Relaxed crystal structures

Pt3ZnB (R-3m), relaxed in r2SCAN:
{"group": "R-3m", "cell": {"a": 5.532, "c": 16.127}, "sites": [["Pt", "18h", 0.1659, 0.8341, 0.4226], ["Zn", "6c", 0, 0, 0.1089], ["B", "6c", 0, 0, 0.3324]]}

SrPt3ZnB (P6/mmm), relaxed in r2SCAN:
{"group": "P6/mmm", "cell": {"a": 5.623, "c": 7.172}, "sites": [["Sr", "1a", 0, 0, 0], ["Sr", "1b", 0, 0, 0.5], ["Pt", "6i", 0.5, 0, 0.2938], ["Zn", "2c", "1/3", "2/3", 0], ["B", "2d", "1/3", "2/3", 0.5]]}

Pt3ZnB (P-62m), relaxed in r2SCAN:
{"group": "P-62m", "cell": {"a": 9.209, "c": 2.837}, "sites": [["Zn", "3f", 0.3513, 0, 0], ["Pt", "3f", 0.8268, 0, 0], ["Pt", "6k", 0.1733, 0.6958, 0.5], ["B", "1b", 0, 0, 0.5], ["B", "2c", "1/3", "2/3", 0]]}
